Relaxed structures: amorphous Hf82Y10La8 oxide

A learned potential made each cell by melting and quenching, and DFT then relaxed it at 0 K.

A cell of the glass, with its volume free (Hf28La3O65Y3), relaxed in r2SCAN+rVV10:
99
Lattice="10.9224 0 0 0 10.9224 0 0 0 10.9224" pbc="T T T"
O 6.452 5.037 0.006
O 0.064 1.365 0.089
Hf 7.182 10.256 0.113
O 4.75 9.786 0.272
O 8.283 3.147 0.357
Hf 10.225 3.006 0.918
Hf 3.471 8.51 1.066
O 2.477 5.182 1.186
O 7.052 8.529 1.207
O 4.947 7.112 1.323
O 1.789 9.696 1.509
O 7.895 0.306 1.646
O 1.343 2.901 1.627
Hf 3.338 3.347 1.577
O 3.257 1.128 1.661
O 0.263 6.497 1.655
Hf 1.053 0.796 1.754
Hf 7.133 4.142 1.785
O 9.29 4.465 2.299
O 5.194 3.911 2.395
O 9.474 8.286 2.394
O 10.156 1.829 2.603
O 7.18 6.096 2.728
Hf 0.613 8.426 2.677
O 2.459 7.452 2.782
Hf 6.064 7.899 2.915
Hf 8.757 10.122 2.944
O 4.32 9.171 3.02
O 10.808 10.376 2.962
Hf 1.544 5.481 3.13
Hf 9.254 6.348 3.115
O 7.548 2.807 3.324
O 5.77 0.691 3.357
Hf 3.906 0.264 3.46
O 2.883 3.885 3.618
O 1.814 0.947 3.775
O 7.186 9.25 3.94
O 0.422 3.977 4.035
Hf 9.473 3.048 4.069
O 0.092 6.615 4.133
Y 4.627 4.973 4.436
O 5.054 7.157 4.588
O 1.247 8.926 4.594
Hf 3.203 8.168 4.713
Hf 6.309 1.916 4.799
O 8.811 7.501 4.835
O 4.066 1.91 4.916
O 9.002 4.951 4.89
O 2.595 6.072 4.872
Hf 1.752 2.729 4.964
O 9.24 10.539 4.965
Hf 0.569 10.772 5.103
O 10.674 1.83 5.31
O 3.513 10.157 5.26
O 6.042 3.78 5.413
O 8.226 2.343 5.774
Hf 8.067 9.043 5.864
Hf 9.998 6.484 6.176
O 1.872 1.129 6.373
O 5.925 0.796 6.498
Hf 7.669 4.387 6.484
O 6.941 6.204 6.514
O 1.689 3.862 6.608
O 6.216 8.864 6.634
Hf 3.833 0.814 6.714
O 4.327 5.284 6.821
O 3.327 7.768 6.795
Hf 9.456 1.064 6.939
Hf 2.325 5.707 7.017
O 0.794 6.968 6.992
O 0 10.495 7.032
Hf 5.299 7.101 7.1
O 9.163 8.02 7.295
O 8.166 10.527 7.425
O 9.358 5.123 7.501
O 4.212 10.29 8.144
Hf 6.245 10.365 8.078
O 3.757 2.161 8.182
O 9.94 2.304 8.317
O 7.034 3.781 8.262
La 1.763 9.114 8.508
La 1.262 2.424 8.833
La 4.865 4.169 9.022
O 2.254 5.205 9.016
O 5.236 6.677 9.043
Hf 9.138 8.248 9.322
O 6.882 8.795 9.391
O 2.023 0.217 9.481
Y 8.634 4.508 9.534
O 6.273 0.613 9.723
O 0.055 7.564 9.69
Y 4.016 0.721 10.192
O 8.312 6.656 10.163
O 10.817 4.413 10.429
O 2.535 7.699 10.442
O 9.029 9.88 10.377
Hf 1.224 6.065 10.614
O 3.891 2.906 10.676
Hf 6.345 7.061 10.672

A cell of the glass, with its volume free (Hf28La2O65Y4), relaxed in r2SCAN+rVV10:
99
Lattice="10.9282 0 0 0 10.9282 0 0 0 10.9282" pbc="T T T"
O 10.844 1.378 0.076
O 4.862 1.998 0.14
O 7.412 8.195 0.225
Hf 8.779 1.91 0.367
O 4.142 6.316 0.493
O 1.531 5.738 0.61
O 7.073 0.738 0.693
O 0.257 9.699 0.692
Hf 0.491 3.923 1.099
Hf 1.484 0.613 1.176
Hf 8.672 6.758 1.192
O 2.451 8.179 1.249
O 3.429 0.062 1.272
Hf 7.572 9.86 1.315
O 7.451 3.014 1.548
O 1.659 2.446 1.922
Hf 4.181 9.155 1.86
O 9.907 5.219 2.077
Hf 2.787 6.29 2.148
O 9.218 0.088 2.242
O 0.001 7.435 2.208
La 5.617 1.652 2.258
O 8.623 8.485 2.438
O 9.93 2.636 2.475
O 5.966 10.023 2.453
O 3.848 4.541 2.575
O 7.408 5.755 2.559
Hf 10.425 9.305 2.707
Hf 8.42 4.059 2.928
O 1.301 4.758 2.921
O 1.012 10.902 3.049
O 4.31 7.423 3.108
O 3.583 1.651 3.516
Hf 2.592 3.363 3.651
Hf 10.266 1.109 3.816
Hf 10.906 6.031 3.81
O 3.426 9.763 3.765
O 1.865 6.997 3.948
La 5.555 5.514 4.029
O 6.995 3.275 4.373
O 9.33 4.883 4.604
O 10.195 10.088 4.614
Hf 2.579 0.362 4.738
O 1.034 1.981 4.67
Hf 3.238 8.061 4.985
O 3.812 3.948 5.138
O 10.067 7.316 5.153
O 7.149 6.743 5.413
O 9.426 1.931 5.461
O 0.776 4.673 5.705
O 4.504 6.634 5.729
O 1.966 9.785 5.934
O 4.157 1.075 5.995
Hf 7.585 2.675 6.183
Hf 8.812 6.021 6.247
O 4.631 9.026 6.319
Y 10.914 8.902 6.405
Hf 0.057 2.889 6.496
O 1.928 7.375 6.585
O 7.228 0.76 6.738
O 1.999 2.329 6.908
Hf 3.913 3.078 6.887
O 8.85 3.999 7.029
Hf 5.98 7.419 6.964
Hf 5.215 10.758 7.137
O 5.935 3.127 7.324
Hf 1.227 5.668 7.443
O 10.278 6.429 7.658
O 6.76 9.215 7.742
O 7.468 6.327 7.95
O 9.687 9.968 7.883
O 2.946 4.552 8.003
O 0.081 1.322 8.191
Y 2.969 8.417 8.238
O 0.351 3.926 8.279
O 3.747 10.381 8.39
Hf 7.896 10.668 8.405
O 4.71 7.125 8.514
O 3.846 2.105 8.764
O 5.979 0.553 9.014
Hf 1.74 2.343 8.96
O 0.986 8.997 9.188
Y 9.115 5.003 9.258
O 1.94 6.64 9.264
Hf 5.862 2.759 9.488
Hf 10.844 10.703 9.536
O 7.872 2.577 9.551
O 5.133 4.569 9.739
O 2.041 0.559 10.046
Hf 3.187 5.174 10.04
Hf 4.189 0.234 10.209
Y 5.997 6.738 10.238
O 8.885 10.823 10.2
O 2.012 3.577 10.517
O 10.051 6.821 10.585
O 9.863 3.704 10.848
O 7.718 5.576 10.801
O 4.806 9.321 10.835
Hf 0.86 7.709 10.884

A cell of the glass, with its volume free (Hf28La3O65Y3), relaxed in r2SCAN+rVV10:
99
Lattice="10.6695 0 0 0 10.6695 0 0 0 10.6695" pbc="T T T"
O 3.637 2.031 0.035
La 3.618 7.758 0.144
O 6.956 5.382 0.35
O 8.408 2.348 0.403
O 3.845 4.967 0.392
O 8.398 7.637 0.432
O 5.828 8.141 0.62
O 9.421 10.402 0.565
Hf 2.565 0.562 0.903
Hf 7.377 9.358 0.873
O 6.363 0.471 1.245
Hf 5.461 4.367 1.36
O 0.7 1.569 1.505
Hf 1.286 5.437 1.491
Hf 8.721 5.828 1.458
O 1.24 9.564 1.673
O 10.496 6.98 1.779
O 3.897 9.96 1.985
Hf 7.544 2.035 2.21
O 10.264 4.58 2.313
O 2.537 6.887 2.443
O 5.531 2.672 2.464
O 7.737 4.039 2.546
Hf 10.253 10.608 2.499
O 3.132 1.633 2.612
O 8.406 9.393 2.657
Hf 4.943 0.74 2.934
O 2.332 4.355 2.95
O 5.293 5.716 2.929
O 9.243 1.564 3.092
Hf 1.44 2.508 3.285
O 8.126 6.453 3.307
Y 2.637 9.026 3.536
O 6.792 0.8 3.812
Y 9.989 7.592 3.946
O 1.166 0.547 3.956
Hf 3.487 5.769 3.956
Hf 9.011 4.3 4.201
O 6.32 8.719 4.317
O 9.919 9.778 4.356
Hf 6.391 6.698 4.489
O 4.136 7.61 4.509
O 0.063 3.289 4.562
Hf 7.852 10.017 4.656
O 4.173 10.573 4.719
O 1.194 8.248 4.984
O 10.24 5.737 5.133
O 2.496 2.793 5.216
O 5.049 5.168 5.41
O 7.602 5.347 5.515
O 8.15 3.025 5.602
O 8.583 7.927 5.683
Hf 0.32 0.154 5.796
O 2.466 5.696 5.808
O 5.37 2.328 5.903
Hf 5.008 9.064 6.047
Hf 1.116 4.132 6.112
O 8.929 0.482 6.158
Hf 3.682 1.45 6.179
O 6.847 9.873 6.547
O 2.16 10.447 6.525
Hf 6.396 3.86 6.564
O 5.885 7.242 6.584
O 0.447 1.955 6.747
Hf 8.949 6.287 6.891
Hf 1.383 7.986 6.963
O 3.396 8.028 6.951
Hf 4.233 6.132 7.131
Hf 9.186 2.278 7.229
O 9.992 4.341 7.188
O 10.532 9.357 7.224
O 4.525 10.482 7.479
Hf 8.469 9.654 7.726
O 0.247 6.558 7.794
O 1.999 4.274 8.026
O 4.761 4.314 7.967
O 7.259 2.628 8.104
O 7.508 5.258 8.133
O 3.327 1.874 8.154
O 8.641 7.728 8.351
Hf 2.624 10.476 8.522
O 9.227 0.649 8.678
O 1.837 8.661 8.926
O 4.643 6.837 9.004
O 9.808 3.06 9.145
Hf 0.367 4.847 9.136
La 5.654 0.956 9.437
O 7.209 9.658 9.445
Hf 3.354 3.601 9.507
Y 6.782 7.123 9.451
Hf 7.786 3.86 9.706
O 1.281 0.585 9.835
O 3.77 10.153 10.127
Hf 10.151 1.446 10.321
O 9.385 5.248 10.267
O 1.338 6.392 10.34
La 10.577 8.274 10.336
O 5.958 3.181 10.369
O 1.443 3.871 10.588

A cell of the glass, with its volume free (Hf28La3O65Y3), relaxed in r2SCAN+rVV10:
99
Lattice="10.7748 0 0 0 10.7748 0 0 0 10.7748" pbc="T T T"
O 1.04 2.623 0.135
O 3.014 9.007 0.055
Hf 9.671 7.244 0.315
O 6.537 3.721 0.435
O 10.332 10.59 0.591
O 5.836 6.331 0.666
Hf 8.102 2.608 0.872
O 8.38 8.837 0.938
Hf 1.514 9.981 0.967
O 8.159 6.016 1.101
O 5.555 8.832 1.085
O 9.814 3.642 1.245
O 0.579 8.171 1.202
Hf 1.686 6.263 1.31
O 7.213 0.764 1.483
O 3.624 6.986 1.611
O 2.157 1.099 1.707
O 1.968 4.389 1.825
La 4.609 4.569 1.803
Hf 7.019 7.607 1.815
O 10.473 6.179 2.059
Hf 0.725 2.79 2.284
Hf 9.084 10.387 2.26
O 9.849 1.39 2.727
Hf 4.222 8.631 2.822
O 2.407 9.559 2.773
O 7.694 2.884 2.91
O 4.736 2.625 3.032
Y 8.838 5.079 3.141
O 4.784 10.589 3.123
Hf 6.236 1.272 3.256
O 1.836 6.748 3.328
O 8.534 7.54 3.358
O 10.374 9.561 3.546
Hf 10.758 7.532 3.639
O 5.999 7.782 3.554
Hf 2.906 0.588 3.693
O 7.606 10.245 3.654
O 2.04 2.422 3.839
O 10.361 3.602 3.92
O 3.859 5.212 4.068
Hf 9 2.289 4.608
O 7.234 5.015 4.721
Hf 3.592 3.415 4.826
O 10.163 6.017 4.833
O 3.822 8.349 4.836
Hf 7.466 8.61 4.863
O 7.012 1.676 5.11
Hf 2.768 6.713 5.144
O 4.158 1.419 5.159
O 1.802 0.121 5.279
O 1.062 8.09 5.307
O 9.952 0.892 5.508
Hf 0.145 9.854 5.652
O 1.963 3.952 5.933
O 9.128 8.77 6
O 6.255 9.845 5.961
Hf 6.223 5.288 6.323
O 4.902 3.654 6.407
Hf 0.081 4.983 6.377
O 4.419 6.3 6.436
Hf 5.596 0.905 6.478
O 9.394 3.388 6.491
O 7.022 7.326 6.686
O 1.801 6.206 6.935
La 1.138 1.83 6.967
Y 4.871 8.404 6.977
O 4.153 10.581 7.339
O 10.143 6.488 7.591
O 0.235 10.35 7.602
O 7.111 4.432 7.948
Hf 8.727 7.949 7.876
O 6.669 1.494 8.037
Hf 8.246 2.683 8.176
La 3.431 4.56 8.231
O 2.679 8.388 8.168
O 0.828 4.231 8.267
O 2.851 2.188 8.51
Hf 1.18 7.111 8.647
O 10.2 1.973 8.664
O 8.314 9.736 8.782
O 5.243 6.058 9.056
Hf 3.306 10.121 9.07
O 5.186 8.933 9.188
O 10.458 8.381 9.375
Hf 10.015 10.753 9.353
O 8.162 6.903 9.528
O 8.641 3.896 9.779
O 1.613 0.17 9.859
Hf 6.961 5.324 9.948
O 8.31 1.291 10.037
Hf 10.659 3.853 9.962
O 2.612 6.403 10.02
Y 6.544 10.508 10.227
O 4.452 0.613 10.289
O 0.223 5.87 10.324
Hf 4.414 7.457 10.433
Hf 2.951 1.999 10.492
O 3.803 3.738 10.541

A cell of the glass, with its volume free (Hf28La2O65Y4), relaxed in r2SCAN+rVV10:
99
Lattice="10.8026 0 0 0 10.8026 0 0 0 10.8026" pbc="T T T"
O 5.205 5.9 0.01
Hf 10.041 10.622 0.025
O 2.881 2.084 0.142
O 2.63 5.423 0.311
O 0.95 7.403 0.294
O 7.925 10.277 0.526
O 6.12 1.384 0.705
O 8.292 3.634 0.708
O 7.785 7.515 0.7
La 5.391 8.145 0.734
O 0.669 3.712 0.922
O 9.806 5.882 0.978
O 9.957 8.897 1.233
Hf 2.079 8.978 1.167
Hf 0.928 5.667 1.541
O 5.143 3.664 1.617
Hf 9.895 2.634 1.665
Hf 4.052 5.356 1.776
Y 7.755 5.438 1.761
O 3.86 9.805 1.77
O 10.441 0.603 1.883
O 2.831 7.145 2.318
Hf 8.26 9.028 2.262
Hf 6.352 2.178 2.638
O 5.671 6.277 2.579
O 2.516 4.43 2.728
O 8.37 1.94 2.861
O 1.261 9.432 2.961
O 4.181 1.617 3.138
O 6.17 8.849 3.094
O 9.376 4.497 3.151
O 0.39 6.64 3.321
O 8.223 7.19 3.349
O 0.329 2.355 3.456
Hf 2.391 2.58 3.547
O 6.466 0.457 3.637
Hf 4.65 10.413 3.554
Hf 0.071 0.131 3.801
O 6.783 3.772 3.869
O 9.147 9.811 3.87
Hf 1.939 7.79 4.15
Hf 6.255 7.144 4.298
Hf 9.689 6.009 4.467
O 3.564 8.945 4.643
O 1.888 0.767 4.681
Y 9 2.905 4.71
O 4.943 5.711 5.238
O 2.564 3.352 5.293
O 7.646 5.929 5.334
O 9.928 1.072 5.525
O 2.076 6.366 5.502
O 0.943 9.042 5.507
O 4.633 0.2 5.584
O 10.249 4.438 5.723
La 7.755 10.654 5.712
Hf 6.318 4.272 5.804
O 6.869 2.257 6.099
O 6.346 8.222 6.06
Hf 2.632 10.262 6.105
Hf 3.166 5.014 6.349
O 9.906 6.914 6.325
Y 0.98 2.207 6.755
O 4.765 3.649 6.959
Hf 5.063 1.535 7.073
O 8.671 8.98 7.063
O 3.036 1.292 7.159
Hf 7.866 7.009 7.196
Hf 10.676 8.865 7.372
O 1.646 4.298 7.534
O 7.027 5.058 7.537
O 1.02 10.553 7.508
O 6.235 10.623 7.588
Hf 10.676 5.401 7.659
Hf 5.321 8.844 7.8
O 3.446 9.381 7.761
O 3.752 6.226 8.038
O 0.996 7.369 8.086
O 9.674 3.763 8.23
O 6.294 7.21 8.547
O 7.996 1.256 8.82
O 9.122 6.537 8.754
O 1.152 2.034 8.911
Hf 5.43 5.255 8.899
O 4.86 1.24 9.145
Y 2.576 0.402 9.241
O 3.778 3.975 9.4
O 10.02 9.178 9.368
Hf 8.423 3.039 9.542
Hf 2.313 6.775 9.473
O 6.394 3.573 9.603
O 0.722 5.348 9.581
O 5.633 9.422 9.711
Hf 6.677 0.274 9.877
Hf 1.788 3.585 9.926
O 3.265 8.258 10.386
Hf 9.653 7.428 10.543
O 9.755 1.819 10.586
Hf 4.75 2.683 10.641
O 1.278 10.348 10.772

A cell of the glass, with its volume free (Hf28La3O65Y3), relaxed in r2SCAN+rVV10:
99
Lattice="10.7812 0 0 0 10.7812 0 0 0 10.7812" pbc="T T T"
O 10.774 1.987 0.088
O 0.56 9.936 0.085
O 5.608 5.688 0.418
Y 10.469 5.065 0.503
La 5.914 0.705 0.715
O 7.28 2.498 0.695
O 9.485 7.877 0.653
Hf 2.168 2.509 0.795
Hf 1.007 8.022 0.847
O 8.33 10.431 1.139
Hf 10.237 0.444 1.242
O 2.657 6.737 1.255
O 8.346 4.799 1.391
O 6.662 8.101 1.476
O 3.422 4.149 1.611
O 4.492 9.751 1.812
O 3.798 1.638 1.962
O 0.935 3.875 1.97
Hf 6.713 6.044 2.059
O 1.269 1.152 2.3
Hf 8.552 8.781 2.277
O 0.303 6.575 2.409
O 1.991 9.164 2.426
Hf 7.805 3 2.543
O 9.453 1.785 2.554
Hf 2.199 5.58 2.788
O 10.339 9.548 2.766
Hf 3.053 0.011 2.946
O 6.215 4.315 2.905
O 6.347 1.733 3.215
Hf 4.565 3.217 3.162
O 5.237 6.807 3.309
O 8.264 6.805 3.273
Hf 5.544 8.815 3.3
Hf 0.194 2.691 3.618
O 7.356 9.317 3.825
O 9.132 3.822 3.987
O 3.561 4.787 4.137
Hf 9.889 5.815 4.112
Hf 0.885 8.739 4.189
O 0.781 4.693 4.334
O 2.366 7.155 4.284
O 4.697 10.48 4.284
O 4.225 2.193 4.748
O 1.782 2.249 4.76
O 2.312 10.234 4.839
O 10.237 7.58 4.97
O 10.182 1.79 5.317
Hf 4.181 6.474 5.327
O 5.219 8.281 5.298
Hf 5.891 1.378 5.403
O 6.758 3.266 5.382
O 0.103 10.027 5.647
La 7.647 7.578 5.699
O 9.044 5.439 5.96
O 6.057 5.943 6.004
Hf 8.719 3.046 6.079
Y 1.975 4.131 6.144
Hf 3.87 9.598 6.113
Hf 1.213 0.929 6.157
O 8.121 9.557 6.603
O 3.823 5.035 6.738
O 7.709 1.362 6.752
O 3.233 7.813 6.852
O 5.462 10.575 6.851
Hf 5.768 4.223 7.025
O 4.997 2.332 7.095
O 10.407 3.489 7.228
O 2.806 0.051 7.397
Hf 10.004 9.549 7.378
O 2.085 2.486 7.536
O 0.867 5.721 7.451
O 7.802 4.089 7.728
Hf 9.625 5.426 7.939
O 9.342 7.595 7.877
O 0.204 0.631 8.017
O 0.98 8.802 8.067
Hf 7.134 10.634 8.064
Hf 1.934 7.04 8.472
Hf 4.08 1.452 8.673
Hf 0.523 2.616 8.945
O 5.463 4.319 9.003
O 8.895 10.036 9.044
O 6.127 1.136 9.246
O 3.593 6.315 9.316
O 6.6 8.815 9.264
Hf 1.895 10.203 9.291
O 9.795 4.022 9.538
O 8.281 6.093 9.539
Hf 8.434 8.074 9.697
O 3.99 10.417 9.683
O 2.104 1.358 9.823
Y 7.425 4.103 9.979
O 1.779 3.972 10.127
O 0.562 6.662 10.053
O 2.414 8.437 10.123
O 4.097 2.625 10.367
Hf 3.999 4.697 10.375
La 4.668 8.1 10.582
